Relaxed structures from a DFT study of a single Ir adatom at an A step (with a square microfacet), with Al in every second site of its edge, of Ir(111)

They can include metastable forms and reference structures, such as a clean host or a free molecule. Learned potentials proposed many of the starting structures, and made any amorphous part.

A clean slab (Al2Ir78), relaxed in r2SCAN+rVV10 with the first 40 atoms held:
80
Lattice="10.8442 0 0 0 11.1779 0 0 0 24.3" pbc="T T F"
Ir 0 1.315 2
Ir 2.711 1.315 2
Ir 5.422 1.315 2
Ir 8.133 1.315 2
Ir 1.356 10.192 2.465
Ir 4.067 10.192 2.465
Ir 6.778 10.192 2.465
Ir 9.489 10.192 2.465
Ir 0 7.89 2.93
Ir 2.711 7.89 2.93
Ir 5.422 7.89 2.93
Ir 8.133 7.89 2.93
Ir 1.356 5.589 3.395
Ir 4.067 5.589 3.395
Ir 6.778 5.589 3.395
Ir 9.489 5.589 3.395
Ir 0 3.288 3.86
Ir 2.711 3.288 3.86
Ir 5.422 3.288 3.86
Ir 8.133 3.288 3.86
Ir 1.356 0.986 4.325
Ir 4.067 0.986 4.325
Ir 6.778 0.986 4.325
Ir 9.489 0.986 4.325
Ir 0 9.863 4.79
Ir 2.711 9.863 4.79
Ir 5.422 9.863 4.79
Ir 8.133 9.863 4.79
Ir 1.356 7.562 5.255
Ir 4.067 7.562 5.255
Ir 6.778 7.562 5.255
Ir 9.489 7.562 5.255
Ir 0 5.26 5.719
Ir 2.711 5.26 5.719
Ir 5.422 5.26 5.719
Ir 8.133 5.26 5.719
Ir 1.356 2.959 6.184
Ir 4.067 2.959 6.184
Ir 6.778 2.959 6.184
Ir 9.489 2.959 6.184
Ir 0 0.666 6.645
Ir 2.711 0.666 6.645
Ir 5.422 0.666 6.645
Ir 8.133 0.666 6.645
Ir 4.067 9.546 7.068
Ir 9.489 9.546 7.068
Ir 1.356 9.551 7.068
Ir 6.778 9.551 7.068
Ir 2.713 7.26 7.554
Ir 5.421 7.26 7.554
Ir 8.135 7.26 7.554
Ir 10.843 7.26 7.554
Ir 1.356 4.945 7.991
Ir 4.067 4.948 8
Ir 6.778 4.945 7.991
Ir 9.489 4.948 8
Ir 0.003 2.618 8.472
Ir 2.708 2.618 8.472
Ir 5.425 2.618 8.472
Ir 8.13 2.618 8.472
Ir 1.356 0.307 9.034
Ir 4.067 0.32 9.003
Ir 6.778 0.307 9.034
Ir 9.489 0.32 9.003
Ir 0.01 9.22 9.357
Ir 2.701 9.22 9.357
Ir 5.432 9.22 9.357
Ir 8.123 9.22 9.357
Ir 1.356 6.922 9.831
Ir 4.067 6.907 9.841
Ir 6.778 6.922 9.831
Ir 9.489 6.907 9.841
Ir 0.014 4.672 10.269
Ir 2.697 4.672 10.269
Ir 5.436 4.672 10.269
Ir 8.119 4.672 10.269
Ir 1.356 2.404 10.7
Al 4.067 2.425 10.719
Ir 6.778 2.404 10.7
Al 9.489 2.425 10.719

A clean slab (Al2Ir78), relaxed in PBEsol with the first 40 atoms held:
80
Lattice="10.834 0 0 0 11.1674 0 0 0 24.2772" pbc="T T F"
Ir 0 1.314 1.998
Ir 2.708 1.314 1.998
Ir 5.417 1.314 1.998
Ir 8.125 1.314 1.998
Ir 1.354 10.182 2.463
Ir 4.063 10.182 2.463
Ir 6.771 10.182 2.463
Ir 9.48 10.182 2.463
Ir 0 7.883 2.927
Ir 2.708 7.883 2.927
Ir 5.417 7.883 2.927
Ir 8.125 7.883 2.927
Ir 1.354 5.584 3.392
Ir 4.063 5.584 3.392
Ir 6.771 5.584 3.392
Ir 9.48 5.584 3.392
Ir 0 3.284 3.856
Ir 2.708 3.284 3.856
Ir 5.417 3.284 3.856
Ir 8.125 3.284 3.856
Ir 1.354 0.985 4.321
Ir 4.063 0.985 4.321
Ir 6.771 0.985 4.321
Ir 9.48 0.985 4.321
Ir 0 9.854 4.785
Ir 2.708 9.854 4.785
Ir 5.417 9.854 4.785
Ir 8.125 9.854 4.785
Ir 1.354 7.554 5.25
Ir 4.063 7.554 5.25
Ir 6.771 7.554 5.25
Ir 9.48 7.554 5.25
Ir 0 5.255 5.714
Ir 2.708 5.255 5.714
Ir 5.417 5.255 5.714
Ir 8.125 5.255 5.714
Ir 1.354 2.956 6.179
Ir 4.063 2.956 6.179
Ir 6.771 2.956 6.179
Ir 9.48 2.956 6.179
Ir 0.001 0.665 6.638
Ir 2.708 0.665 6.638
Ir 5.418 0.665 6.638
Ir 8.125 0.665 6.638
Ir 1.354 9.541 7.064
Ir 4.063 9.536 7.065
Ir 6.771 9.541 7.064
Ir 9.48 9.536 7.065
Ir 2.71 7.25 7.545
Ir 5.416 7.25 7.545
Ir 8.127 7.25 7.545
Ir 10.833 7.25 7.545
Ir 1.354 4.939 7.984
Ir 4.063 4.94 7.995
Ir 6.771 4.939 7.984
Ir 9.48 4.94 7.995
Ir 0.002 2.616 8.463
Ir 2.707 2.616 8.463
Ir 5.419 2.616 8.463
Ir 8.124 2.616 8.463
Ir 1.354 0.31 9.022
Ir 4.063 0.316 8.984
Ir 6.771 0.31 9.022
Ir 9.48 0.316 8.984
Ir 0.01 9.208 9.348
Ir 2.699 9.208 9.348
Ir 5.427 9.208 9.348
Ir 8.116 9.208 9.348
Ir 1.354 6.916 9.818
Ir 4.063 6.903 9.828
Ir 6.771 6.916 9.818
Ir 9.48 6.903 9.828
Ir 0.014 4.67 10.258
Ir 2.695 4.67 10.258
Ir 5.431 4.67 10.258
Ir 8.112 4.67 10.258
Ir 1.354 2.41 10.687
Al 4.063 2.421 10.718
Ir 6.771 2.41 10.687
Al 9.48 2.421 10.718

A clean slab (Al2Ir78), relaxed in RPBE with the first 40 atoms held:
80
Lattice="10.9924 0 0 0 11.3307 0 0 0 24.6322" pbc="T T F"
Ir 0 1.333 2.027
Ir 2.748 1.333 2.027
Ir 5.496 1.333 2.027
Ir 8.244 1.333 2.027
Ir 1.374 10.331 2.499
Ir 4.122 10.331 2.499
Ir 6.87 10.331 2.499
Ir 9.618 10.331 2.499
Ir 0 7.998 2.97
Ir 2.748 7.998 2.97
Ir 5.496 7.998 2.97
Ir 8.244 7.998 2.97
Ir 1.374 5.665 3.441
Ir 4.122 5.665 3.441
Ir 6.87 5.665 3.441
Ir 9.618 5.665 3.441
Ir 0 3.333 3.913
Ir 2.748 3.333 3.913
Ir 5.496 3.333 3.913
Ir 8.244 3.333 3.913
Ir 1.374 1 4.384
Ir 4.122 1 4.384
Ir 6.87 1 4.384
Ir 9.618 1 4.384
Ir 0 9.998 4.855
Ir 2.748 9.998 4.855
Ir 5.496 9.998 4.855
Ir 8.244 9.998 4.855
Ir 1.374 7.665 5.326
Ir 4.122 7.665 5.326
Ir 6.87 7.665 5.326
Ir 9.618 7.665 5.326
Ir 0 5.332 5.798
Ir 2.748 5.332 5.798
Ir 5.496 5.332 5.798
Ir 8.244 5.332 5.798
Ir 1.374 2.999 6.269
Ir 4.122 2.999 6.269
Ir 6.87 2.999 6.269
Ir 9.618 2.999 6.269
Ir 0 0.676 6.731
Ir 2.748 0.676 6.731
Ir 5.497 0.676 6.731
Ir 8.244 0.676 6.731
Ir 1.374 9.681 7.161
Ir 4.122 9.676 7.162
Ir 6.87 9.681 7.161
Ir 9.618 9.676 7.162
Ir 2.75 7.357 7.652
Ir 5.495 7.357 7.652
Ir 8.246 7.357 7.652
Ir 10.991 7.357 7.652
Ir 1.374 5.011 8.097
Ir 4.122 5.013 8.108
Ir 6.87 5.011 8.097
Ir 9.618 5.013 8.108
Ir 0.004 2.65 8.586
Ir 2.744 2.65 8.586
Ir 5.5 2.65 8.586
Ir 8.24 2.65 8.586
Ir 4.122 0.32 9.119
Ir 9.618 0.32 9.119
Ir 1.374 0.311 9.153
Ir 6.87 0.311 9.153
Ir 0.01 9.345 9.481
Ir 2.738 9.345 9.481
Ir 5.506 9.345 9.481
Ir 8.234 9.345 9.481
Ir 1.374 7.021 9.96
Ir 4.122 7.002 9.97
Ir 6.87 7.021 9.96
Ir 9.618 7.002 9.97
Ir 0.015 4.743 10.408
Ir 2.733 4.743 10.408
Ir 5.512 4.743 10.408
Ir 8.229 4.743 10.408
Ir 1.374 2.448 10.849
Ir 6.87 2.448 10.849
Al 4.122 2.472 10.857
Al 9.618 2.472 10.857
